Relaxed surfaces of ScAlGa2O6 (R3)

Miller indices refer to the conventional cell with roughly a = 5.0 Å, c = 13.5 Å. A slab's termination, or an adsorbate's site, needn't be the most stable one. Unless it was free, the lattice is the bulk crystal's, which may come from another functional.

A (0001) slab (3 Al, 6 Ga, 18 O and 3 Sc atoms), relaxed in r2SCAN with the first 10 atoms held:
30
Lattice="5.0099 0 0 -2.5049 4.3387 0 0 0 27.717" pbc="T T F"
Sc 0 2.892 11.96
O 1.504 0.154 12.702
O 4.125 1.225 12.702
O 1.886 2.959 12.702
Al 2.505 1.446 13.598
Ga 0 0 14.081
O 3.236 0.113 14.879
O 0.985 1.48 14.879
O 3.294 2.746 14.879
Ga 0 2.892 15.757
Sc 0 0 8.016
O -0.949 1.652 8.21
O 1.549 2.69 8.21
O -0.599 4.335 8.21
Al 0 2.892 9.127
Ga 2.505 1.446 9.347
O 0.732 1.533 10.365
O -1.544 2.938 10.365
O 0.811 4.207 10.365
Ga 0 0 11.244
Sc 2.505 1.446 16.411
O -0.657 1.494 17.27
O 1.539 3.022 17.27
O -0.882 4.161 17.27
Al 0 0 18.287
Ga 0 2.892 18.567
O 0.74 1.358 19.449
O -1.699 3.019 19.449
O 0.959 4.3 19.449
Ga 2.505 1.446 19.625

A (01-12) slab (3 Al, 6 Ga, 18 O and 3 Sc atoms), relaxed in r2SCAN with the first 10 atoms held:
30
Lattice="5.0099 0 0 0 5.3575 0 0 0 24.5009" pbc="T T F"
O 3.294 1.083 11.102
O 4.125 3.787 11.206
Ga 0 1.901 11.453
Al 2.505 4.66 11.504
O 1.504 3.209 12.108
O 0.985 0.4 12.168
Ga 0 4.286 12.982
Sc 2.505 1.72 13.054
O 3.236 5.019 13.318
O 4.391 2.381 13.399
O 0.797 3.304 7.521
O 1.594 0.663 7.588
Ga 2.327 4.275 7.901
Al 0.146 1.66 7.984
O 4.009 0.239 8.358
O 3.491 2.777 8.424
Ga 2.535 1.281 9.26
Sc 4.964 4.084 9.342
O 0.741 1.986 9.721
O 1.879 4.699 9.783
O 1.582 1.444 14.797
O 0.782 4.126 14.762
Ga 2.549 4.886 15.124
Al 4.985 2.298 15.178
O 4.019 0.839 15.838
O 3.484 3.379 15.896
Ga 2.377 1.882 16.486
Sc 0.152 4.636 16.703
O 0.773 2.733 16.933
O 1.889 0.112 17.032

A (01-15) slab (5 Al, 10 Ga, 30 O and 5 Sc atoms), relaxed in r2SCAN with the first 20 atoms held:
50
Lattice="5.0099 0 0 2.5049 8.5221 0 0 0 26.2394" pbc="T T F"
O 1.886 3.003 10.984
O 3.49 6.582 11.318
Ga 2.505 8.245 11.316
Ga 2.505 4.903 11.424
O 4.125 1.532 11.902
O 5.741 5.422 12.042
O 1.504 0.623 12.469
Al 2.505 2.194 12.545
Sc 5.01 7.394 12.685
O 3.294 3.974 12.944
O 6.896 7.844 13.28
O 0.985 2.9 13.614
Ga 5.01 4.563 13.612
Ga 5.01 1.222 13.72
O 4.125 6.373 14.198
O 3.236 1.74 14.338
O 6.514 5.463 14.765
Al 2.505 7.034 14.841
Sc 2.505 3.713 14.981
O 0.789 0.293 15.24
O 2.904 4.484 7.305
O 7.166 8.111 7.381
Sc 2.651 6.262 7.993
Al 4.854 1.085 8.143
O 5.681 2.624 8.344
Ga 2.306 3.46 8.637
O 4.484 6.825 8.711
O 3.278 1.608 8.843
Ga 2.4 0.014 9.288
O 1.623 5.261 9.578
O 0.66 0.569 9.771
O 4.02 4.349 10.168
Al 5.029 5.871 10.201
Sc 5.023 2.67 10.386
O 5.811 7.678 10.698
O 4.37 4.134 15.621
Ga 2.486 0.693 15.775
Ga 5.04 6.08 16.017
O 6.082 7.723 15.958
O 1.683 2.938 16.592
O 3.298 6.562 16.598
Al 5.066 3.596 17.192
O 4.526 1.941 17.636
O 5.761 5.207 17.586
Sc 2.667 8.455 17.559
O 2.137 0.665 17.705
Ga 2.771 2.37 18.013
Ga 2.482 5.665 18.145
O 3.405 4.071 18.418
O 2.385 7.246 18.987

A (2-1-13) slab (5 Al, 10 Ga, 30 O and 5 Sc atoms), relaxed in r2SCAN with the first 15 atoms held:
50
Lattice="5.3575 0 0 2.3424 8.3552 0 0 0 25.5033" pbc="T T F"
O 4.346 3.252 10.927
Sc 1.047 2.71 11.484
Ga 6.586 5.663 11.83
O 3.114 4.975 12.438
O 4.051 8.106 12.539
Ga 3.613 0.489 12.644
O 2.536 2.223 12.772
O 5.084 1.731 12.946
Al 3.988 3.388 12.878
O 5.768 4.274 12.895
O 6.689 7.102 13.117
Sc 3.389 6.56 13.674
Ga 1.229 1.158 14.019
O 3.114 0.469 14.628
O 4.051 3.6 14.729
O 6.37 5.778 8.003
O 4.866 0.68 8.136
Ga 4.62 6.081 8.11
O 2.647 2.516 8.33
O 5.64 3.104 8.348
Ga 1.255 1.296 8.429
Al 1.697 4.156 8.593
O 3.409 4.92 8.598
O 4.476 7.84 8.552
Ga 4.233 2.247 9.204
Sc 6.653 7.563 9.304
O 0.945 1.115 10.285
O 1.731 4.297 10.406
Ga 3.616 5.011 10.566
O 2.64 6.774 10.57
O 3.477 0.41 10.704
O 5.136 6.238 10.651
Al 4.118 7.919 10.735
Ga 5.866 4.304 14.828
Al 6.35 7.264 14.992
O 2.752 8.108 15.015
O 2.006 5.545 15.073
O 4.882 6.102 15.099
O 1.269 2.592 15.244
Sc 3.43 1.787 16.222
Ga 3.315 4.788 16.198
O 6.451 7.538 16.809
O 5.435 4.258 16.958
Ga 2.88 8.225 16.957
Al 1.026 2.647 17.074
O 1.973 0.992 17.321
O 2.631 3.477 17.269
O 4.992 1.582 17.373
Sc 5.375 6.125 17.484
O 3.473 6.414 17.458
